Relaxed surfaces of Zr3N2 (Immm)

Miller indices refer to the conventional cell with roughly a = 3.2 Å, b = 4.6 Å, c = 9.8 Å. A slab's termination, or an adsorbate's site, needn't be the most stable one. Unless it was free, the lattice is the bulk crystal's, which may come from another functional.

A (010) slab (8 N and 12 Zr atoms), relaxed in RPBE:
20
Lattice="3.3 0 0 0 9.9579 0 0 0 21.8295" pbc="T T F"
N 1.65 1.659 7.423
N 1.65 8.299 7.423
Zr 0 3.118 7.572
Zr 0 6.84 7.572
Zr 0 0 7.697
N 0 3.355 9.742
N 0 6.603 9.742
Zr 1.65 1.776 9.819
Zr 1.65 4.979 9.774
Zr 1.65 8.182 9.819
Zr 0 3.203 12.011
Zr 0 6.755 12.011
Zr 0 0 12.055
N 1.65 1.624 12.087
N 1.65 8.334 12.087
Zr 1.65 4.979 14.132
Zr 1.65 1.861 14.258
Zr 1.65 8.097 14.258
N 0 3.32 14.407
N 0 6.638 14.407

A (010) slab with H added as an adsorbate (1 H, 16 N and 24 Zr atoms), relaxed in RPBE with the first 20 atoms held:
41
Lattice="6.6 0 0 0 9.9579 0 0 0 21.8295" pbc="T T F"
N 1.65 1.659 6.173
N 4.95 1.659 6.173
N 1.65 8.299 6.173
N 4.95 8.299 6.173
Zr 0 3.118 6.322
Zr 3.3 3.118 6.322
Zr 0 6.84 6.322
Zr 3.3 6.84 6.322
Zr 0 0 6.447
Zr 3.3 0 6.447
N 0 3.355 8.492
N 3.3 3.355 8.492
Zr 1.65 4.979 8.524
Zr 4.95 4.979 8.524
N 0 6.603 8.492
N 3.3 6.603 8.492
Zr 1.65 1.776 8.569
Zr 4.95 1.776 8.569
Zr 1.65 8.182 8.569
Zr 4.95 8.182 8.569
Zr 3.301 0 10.804
Zr 6.599 0 10.804
N 4.95 1.622 10.83
Zr 0.004 3.197 10.764
Zr 3.296 3.197 10.764
Zr 0.004 6.761 10.764
Zr 3.296 6.761 10.764
N 4.95 8.336 10.83
N 1.65 1.626 10.854
N 1.65 8.332 10.854
Zr 1.65 4.979 12.863
Zr 4.95 4.979 12.864
Zr 4.95 1.878 12.985
Zr 4.95 8.08 12.985
Zr 1.65 1.751 13.053
N 0.013 3.302 13.145
N 3.287 3.302 13.145
N 0.012 6.655 13.145
N 3.287 6.655 13.145
Zr 1.65 8.207 13.053
H 1.65 0 14.221

A (010) slab with H added as an adsorbate (1 H, 16 N and 24 Zr atoms), relaxed in RPBE with the first 20 atoms held:
41
Lattice="6.6 0 0 0 9.9579 0 0 0 21.8295" pbc="T T F"
N 1.65 1.659 6.173
N 4.95 1.659 6.173
N 1.65 8.299 6.173
N 4.95 8.299 6.173
Zr 0 3.118 6.322
Zr 3.3 3.118 6.322
Zr 0 6.84 6.322
Zr 3.3 6.84 6.322
Zr 0 0 6.447
Zr 3.3 0 6.447
N 0 3.355 8.492
N 3.3 3.355 8.492
Zr 1.65 4.979 8.524
Zr 4.95 4.979 8.524
N 0 6.603 8.492
N 3.3 6.603 8.492
Zr 1.65 1.776 8.569
Zr 4.95 1.776 8.569
Zr 1.65 8.182 8.569
Zr 4.95 8.182 8.569
Zr 0 0 10.784
Zr 3.3 0 10.805
N 1.648 1.627 10.836
N 4.952 1.627 10.836
Zr 0 3.216 10.762
Zr 3.3 3.21 10.764
Zr 0 6.742 10.762
Zr 3.3 6.748 10.764
N 1.648 8.33 10.836
N 4.952 8.33 10.836
H 0 0 12.943
Zr 1.647 4.979 12.904
Zr 4.953 4.979 12.904
Zr 1.656 1.86 13.003
Zr 4.944 1.86 13.003
Zr 1.656 8.098 13.003
Zr 4.944 8.098 13.003
N 0 3.317 13.166
N 3.3 3.314 13.171
N 0 6.641 13.166
N 3.3 6.644 13.171

A (103) slab (8 N and 12 Zr atoms), relaxed in RPBE:
20
Lattice="4.553 0 0 -2.2765 7.0209 0 0 0 22.2202" pbc="T T F"
N 2.277 2.351 7.512
N 2.277 6.993 7.504
Zr 0 2.209 7.589
Zr 2.277 0.132 7.734
Zr 2.277 4.65 7.744
Zr 2.277 6.989 9.849
N 2.277 4.684 9.905
N 2.277 0.044 9.962
Zr 2.277 2.352 9.966
Zr 0 4.792 10.038
Zr 2.277 4.637 12.182
Zr 2.277 0.057 12.254
N 2.277 2.365 12.259
N 0 4.746 12.315
Zr 0 2.441 12.371
Zr 2.277 2.277 14.487
Zr 0 4.78 14.476
Zr 0 0.2 14.631
N 2.277 0.057 14.709
N 0 2.436 14.717

A (103) slab with H added as an adsorbate (1 H, 16 N and 24 Zr atoms), relaxed in RPBE with the first 20 atoms held:
41
Lattice="2.2765 7.0209 0 -9.106 0 0 0 0 22.2202" pbc="T T F"
Zr -4.553 2.209 6.339
Zr 0 2.209 6.339
N -6.83 2.351 6.262
N -2.277 2.351 6.262
N -6.83 6.993 6.254
N -2.277 6.993 6.254
Zr -6.83 0.132 6.484
Zr -2.277 0.132 6.484
Zr -6.83 4.65 6.494
Zr -2.277 4.65 6.494
Zr -6.83 6.989 8.599
Zr -2.277 6.989 8.599
N -6.83 0.044 8.712
N -2.277 0.044 8.712
Zr -6.83 2.352 8.716
Zr -2.277 2.352 8.716
N -6.83 4.684 8.655
N -2.277 4.684 8.655
Zr -4.553 4.792 8.788
Zr 0 4.792 8.788
Zr -6.828 4.636 10.925
Zr -2.277 4.659 10.932
Zr -6.849 0.053 11.002
Zr -2.255 0.051 11
N -6.831 2.361 11.02
N -2.276 2.368 11.021
Zr -4.555 2.43 11.111
Zr 0.002 2.442 11.12
N -4.557 4.736 11.054
N 0.004 4.74 11.057
Zr -6.824 2.265 13.238
Zr -2.281 2.255 13.231
H -2.276 4.651 13.201
Zr -4.577 4.778 13.223
Zr 0.027 4.78 13.227
Zr -4.552 0.179 13.352
Zr 0 0.206 13.398
N -6.841 0.06 13.469
N -2.266 0.057 13.47
N -4.551 2.425 13.456
N 0 2.44 13.467

A (103) slab with H added as an adsorbate (1 H, 16 N and 24 Zr atoms), relaxed in RPBE with the first 20 atoms held:
41
Lattice="2.2765 7.0209 0 -9.106 0 0 0 0 22.2202" pbc="T T F"
Zr -4.553 2.209 6.339
Zr 0 2.209 6.339
N -6.83 2.351 6.262
N -2.277 2.351 6.262
N -6.83 6.993 6.254
N -2.277 6.993 6.254
Zr -6.83 0.132 6.484
Zr -2.277 0.132 6.484
Zr -6.83 4.65 6.494
Zr -2.277 4.65 6.494
Zr -6.83 6.989 8.599
Zr -2.277 6.989 8.599
N -6.83 0.044 8.712
N -2.277 0.044 8.712
Zr -6.83 2.352 8.716
Zr -2.277 2.352 8.716
N -6.83 4.684 8.655
N -2.277 4.684 8.655
Zr -4.553 4.792 8.788
Zr 0 4.792 8.788
Zr -6.829 4.623 10.905
Zr -2.276 4.654 10.934
Zr -6.885 0.042 10.995
Zr -2.219 0.061 11.009
N -6.835 2.343 11.006
N -2.272 2.378 11.037
Zr -4.547 2.427 11.119
Zr -0.007 2.467 11.139
N -4.563 4.735 11.071
N 0.009 4.753 11.085
Zr -6.818 2.224 13.211
Zr -4.698 4.789 13.235
Zr -4.543 0.145 13.347
Zr -2.289 2.291 13.256
Zr 0.164 4.808 13.256
N -6.839 0.045 13.441
Zr -0.009 0.216 13.441
N -2.272 0.095 13.454
N -4.57 2.401 13.46
N 0.02 2.469 13.471
H -6.88 5.241 14.258

A (103) slab with H added as an adsorbate (1 H, 16 N and 24 Zr atoms), relaxed in RPBE with the first 20 atoms held:
41
Lattice="2.2765 7.0209 0 -9.106 0 0 0 0 22.2202" pbc="T T F"
Zr -4.553 2.209 6.339
Zr 0 2.209 6.339
N -6.83 2.351 6.262
N -2.277 2.351 6.262
N -6.83 6.993 6.254
N -2.277 6.993 6.254
Zr -6.83 0.132 6.484
Zr -2.277 0.132 6.484
Zr -6.83 4.65 6.494
Zr -2.277 4.65 6.494
Zr -6.83 6.989 8.599
Zr -2.277 6.989 8.599
N -6.83 0.044 8.712
N -2.277 0.044 8.712
Zr -6.83 2.352 8.716
Zr -2.277 2.352 8.716
N -6.83 4.684 8.655
N -2.277 4.684 8.655
Zr -4.553 4.792 8.788
Zr 0 4.792 8.788
Zr -6.836 4.624 10.917
Zr -2.274 4.652 10.933
Zr -6.883 0.043 10.998
Zr -2.211 0.062 11.006
N -6.839 2.346 11.01
N -2.27 2.374 11.028
Zr -4.551 2.421 11.111
Zr -0.007 2.471 11.14
N -4.564 4.736 11.057
N 0.005 4.756 11.097
Zr -6.827 2.225 13.21
Zr -2.285 2.298 13.245
Zr -4.604 4.781 13.205
Zr -4.545 0.162 13.338
Zr 0.161 4.819 13.287
N -6.852 0.025 13.445
N -2.304 0.118 13.423
Zr -0.039 0.196 13.47
N -4.566 2.409 13.453
N 0.015 2.457 13.475
H -7.251 5.42 14.478
